Relaxed surfaces of SiZrS2Y (P4/nmm)

Miller indices refer to the conventional cell with roughly a = 3.7 Å, c = 13.4 Å. A slab's termination, or an adsorbate's site, needn't be the most stable one. Unless it was free, the lattice is the bulk crystal's, which may come from another functional.

A (001) slab (4 S, 2 Si, 2 Y and 2 Zr atoms), relaxed in r2SCAN:
10
Lattice="3.6961 0 0 0 3.6961 0 0 0 27.0679" pbc="T T F"
S 0.924 0.924 7.129
Y 2.772 2.772 7.778
S 2.772 2.772 10.416
Zr 0.924 0.924 11.464
Si 2.772 0.924 13.534
Si 0.924 2.772 13.534
Zr 2.772 2.772 15.604
S 0.924 0.924 16.652
Y 0.924 0.924 19.29
S 2.772 2.772 19.938

A (001) slab with H added as an adsorbate (1 H, 16 S, 8 Si, 8 Y and 8 Zr atoms), relaxed in r2SCAN with the first 24 atoms held:
41
Lattice="7.3922 0 0 0 7.3922 0 0 0 27.0679" pbc="T T F"
S 0.924 0.924 5.879
S 4.62 0.924 5.879
S 0.924 4.62 5.879
S 4.62 4.62 5.879
Y 2.772 2.772 6.528
Y 6.468 2.772 6.528
Y 2.772 6.468 6.528
Y 6.468 6.468 6.528
S 2.772 2.772 9.166
S 6.468 2.772 9.166
S 2.772 6.468 9.166
S 6.468 6.468 9.166
Zr 0.924 0.924 10.214
Zr 4.62 0.924 10.214
Zr 0.924 4.62 10.214
Zr 4.62 4.62 10.214
Si 2.772 0.924 12.284
Si 6.468 0.924 12.284
Si 0.924 2.772 12.284
Si 4.62 2.772 12.284
Si 2.772 4.62 12.284
Si 6.468 4.62 12.284
Si 0.924 6.468 12.284
Si 4.62 6.468 12.284
Zr 2.743 2.772 14.352
Zr 6.497 2.772 14.352
Zr 2.756 6.468 14.4
Zr 6.484 6.468 14.4
S 4.62 1.01 15.254
S 4.62 4.534 15.254
S 0.924 0.985 15.431
S 0.924 4.559 15.431
S 2.842 6.468 17.637
S 6.399 6.468 17.637
Y 4.62 0.99 17.848
Y 4.62 4.554 17.848
Y 0.924 0.818 18.26
Y 0.924 4.726 18.26
S 2.776 2.772 18.743
S 6.464 2.772 18.743
H 0.924 6.468 19.648

A (001) slab with H added as an adsorbate (1 H, 16 S, 8 Si, 8 Y and 8 Zr atoms), relaxed in r2SCAN with the first 24 atoms held:
41
Lattice="7.3922 0 0 0 7.3922 0 0 0 27.0679" pbc="T T F"
S 0.924 0.924 5.879
S 4.62 0.924 5.879
S 0.924 4.62 5.879
S 4.62 4.62 5.879
Y 2.772 2.772 6.528
Y 6.468 2.772 6.528
Y 2.772 6.468 6.528
Y 6.468 6.468 6.528
S 2.772 2.772 9.166
S 6.468 2.772 9.166
S 2.772 6.468 9.166
S 6.468 6.468 9.166
Zr 0.924 0.924 10.214
Zr 4.62 0.924 10.214
Zr 0.924 4.62 10.214
Zr 4.62 4.62 10.214
Si 2.772 0.924 12.284
Si 6.468 0.924 12.284
Si 0.924 2.772 12.284
Si 4.62 2.772 12.284
Si 2.772 4.62 12.284
Si 6.468 4.62 12.284
Si 0.924 6.468 12.284
Si 4.62 6.468 12.284
Zr 2.746 2.746 14.364
Zr 6.494 2.746 14.364
Zr 2.746 6.494 14.364
Zr 6.494 6.494 14.364
S 0.924 0.924 15.436
S 4.62 0.924 15.37
S 0.924 4.62 15.37
S 4.62 4.62 15.371
Y 4.62 0.924 18.007
Y 0.924 4.62 18.007
Y 4.62 4.62 18.013
S 2.788 2.788 18.598
S 6.452 2.788 18.598
S 2.788 6.452 18.598
S 6.452 6.452 18.598
Y 0.924 0.924 19.076
H 0.924 0.924 21.042

A (001) slab with CO added as an adsorbate (1 C, 1 O, 16 S, 8 Si, 8 Y and 8 Zr atoms), relaxed in r2SCAN with the first 24 atoms held:
42
Lattice="7.3922 0 0 0 7.3922 0 0 0 27.0679" pbc="T T F"
S 0.924 0.924 5.879
S 4.62 0.924 5.879
S 0.924 4.62 5.879
S 4.62 4.62 5.879
Y 2.772 2.772 6.528
Y 6.468 2.772 6.528
Y 2.772 6.468 6.528
Y 6.468 6.468 6.528
S 2.772 2.772 9.166
S 6.468 2.772 9.166
S 2.772 6.468 9.166
S 6.468 6.468 9.166
Zr 0.924 0.924 10.214
Zr 4.62 0.924 10.214
Zr 0.924 4.62 10.214
Zr 4.62 4.62 10.214
Si 2.772 0.924 12.284
Si 6.468 0.924 12.284
Si 0.924 2.772 12.284
Si 4.62 2.772 12.284
Si 2.772 4.62 12.284
Si 6.468 4.62 12.284
Si 0.924 6.468 12.284
Si 4.62 6.468 12.284
Zr 2.751 2.772 14.358
Zr 6.481 2.774 14.425
Zr 2.752 6.467 14.373
Zr 6.49 6.469 14.355
S 4.576 0.877 15.312
S 4.578 4.663 15.303
S 0.977 0.888 15.399
S 0.977 4.657 15.415
S 6.477 2.764 17.331
Y 4.676 4.618 17.938
Y 4.69 0.898 17.957
Y 0.961 1.021 18.231
S 2.794 6.447 18.248
Y 0.958 4.489 18.26
S 6.488 6.447 18.709
S 3.042 2.752 18.853
C 0.305 2.604 19.846
O 0.092 3.657 20.377

A (001) slab with CO added as an adsorbate (1 C, 1 O, 16 S, 8 Si, 8 Y and 8 Zr atoms), relaxed in r2SCAN with the first 24 atoms held:
42
Lattice="7.3922 0 0 0 7.3922 0 0 0 27.0679" pbc="T T F"
S 0.924 0.924 5.879
S 4.62 0.924 5.879
S 0.924 4.62 5.879
S 4.62 4.62 5.879
Y 2.772 2.772 6.528
Y 6.468 2.772 6.528
Y 2.772 6.468 6.528
Y 6.468 6.468 6.528
S 2.772 2.772 9.166
S 6.468 2.772 9.166
S 2.772 6.468 9.166
S 6.468 6.468 9.166
Zr 0.924 0.924 10.214
Zr 4.62 0.924 10.214
Zr 0.924 4.62 10.214
Zr 4.62 4.62 10.214
Si 2.772 0.924 12.284
Si 6.468 0.924 12.284
Si 0.924 2.772 12.284
Si 4.62 2.772 12.284
Si 2.772 4.62 12.284
Si 6.468 4.62 12.284
Si 0.924 6.468 12.284
Si 4.62 6.468 12.284
Zr 2.767 2.767 14.354
Zr 6.473 2.767 14.354
Zr 2.767 6.473 14.354
Zr 6.473 6.473 14.354
S 4.62 0.924 15.384
S 0.924 4.62 15.384
S 4.62 4.62 15.377
S 0.924 0.924 15.454
Y 4.62 0.924 18.008
Y 0.924 4.62 18.008
Y 4.62 4.62 18.002
Y 0.924 0.924 18.188
S 2.787 2.787 18.673
S 6.453 2.787 18.673
S 2.787 6.453 18.673
S 6.453 6.453 18.673
C 0.924 0.924 20.791
O 0.924 0.924 21.922

A (001) slab (16 S, 8 Si, 8 Y and 8 Zr atoms), relaxed in r2SCAN with the first 24 atoms held:
40
Lattice="7.3922 0 0 0 7.3922 0 0 0 27.0679" pbc="T T F"
S 0.924 0.924 5.879
S 4.62 0.924 5.879
S 0.924 4.62 5.879
S 4.62 4.62 5.879
Y 2.772 2.772 6.528
Y 6.468 2.772 6.528
Y 2.772 6.468 6.528
Y 6.468 6.468 6.528
S 2.772 2.772 9.166
S 6.468 2.772 9.166
S 2.772 6.468 9.166
S 6.468 6.468 9.166
Zr 0.924 0.924 10.214
Zr 4.62 0.924 10.214
Zr 0.924 4.62 10.214
Zr 4.62 4.62 10.214
Si 2.772 0.924 12.284
Si 6.468 0.924 12.284
Si 0.924 2.772 12.284
Si 4.62 2.772 12.284
Si 2.772 4.62 12.284
Si 6.468 4.62 12.284
Si 0.924 6.468 12.284
Si 4.62 6.468 12.284
Zr 2.772 2.772 14.353
Zr 6.468 2.772 14.351
Zr 2.772 6.468 14.355
Zr 6.468 6.468 14.353
S 0.923 0.925 15.403
S 4.621 0.925 15.403
S 0.923 4.619 15.403
S 4.621 4.619 15.403
Y 0.924 0.923 18.036
Y 4.618 0.923 18.036
Y 0.924 4.62 18.036
Y 4.618 4.621 18.036
S 2.771 2.772 18.696
S 6.467 2.772 18.692
S 2.771 6.468 18.706
S 6.467 6.468 18.691
